Relaxed crystal structures

YAuGe (P63mc), relaxed in PBE:
{"group": "P6_3mc", "cell": {"a": 4.471, "c": 7.357}, "sites": [["Y", "2a", 0, 0, 0], ["Au", "2b", "1/3", "2/3", 0.213], ["Ge", "2b", "1/3", "2/3", 0.7927]]}

YAuAl (Pnma), relaxed in PBE:
{"group": "Pnma", "cell": {"a": 7.218, "b": 4.488, "c": 7.791}, "sites": [["Y", "4c", 0.0071, 0.25, 0.2005], ["Au", "4c", 0.2894, 0.25, 0.9083], ["Al", "4c", 0.1793, 0.25, 0.5806]]}

Y4Au5Sb3 (Amm2), relaxed in PBE:
{"group": "Amm2", "cell": {"a": 4.7, "b": 9.652, "c": 13.551}, "sites": [["Y", "2a", 0, 0, 0.247], ["Y", "2a", 0, 0, 0.7645], ["Y", "4e", 0.5, 0.2311, 0.0073], ["Au", "2a", 0, 0, 0.0095], ["Au", "4d", 0, 0.249, 0.1317], ["Au", "2b", 0.5, 0, 0.3861], ["Au", "2b", 0.5, 0, 0.8826], ["Sb", "2a", 0, 0, 0.5113], ["Sb", "4e", 0.5, 0.2509, 0.2601]]}

YAuAl3 (I4mm), relaxed in PBE:
{"group": "I4mm", "cell": {"a": 4.192, "c": 11.217}, "sites": [["Y", "2a", 0, 0, 0], ["Au", "2a", 0, 0, 0.6279], ["Al", "2a", 0, 0, 0.4083], ["Al", "4b", 0, 0.5, 0.2606]]}

YAuH2 (P3m1), relaxed in PBE:
{"group": "P3m1", "cell": {"a": 3.626, "c": 5.121}, "sites": [["Y", "1a", 0, 0, 0], ["Au", "1b", "1/3", "2/3", 0.5543], ["H", "1b", "1/3", "2/3", 0.1867], ["H", "1c", "2/3", "1/3", 1.0304]]}

YAuH2 (P-6m2), relaxed in PBE:
{"group": "P-6m2", "cell": {"a": 3.662, "c": 4.584}, "sites": [["Y", "1a", 0, 0, 0], ["Au", "1d", "1/3", "2/3", 0.5], ["H", "2i", "2/3", "1/3", 0.2068]]}

YMgAu (P-62m), relaxed in PBE:
{"group": "P-62m", "cell": {"a": 7.61, "c": 4.119}, "sites": [["Y", "3f", 0.4108, 0, 0], ["Mg", "3g", 0.7531, 0, 0.5], ["Au", "1a", 0, 0, 0], ["Au", "2d", "1/3", "2/3", 0.5]]}
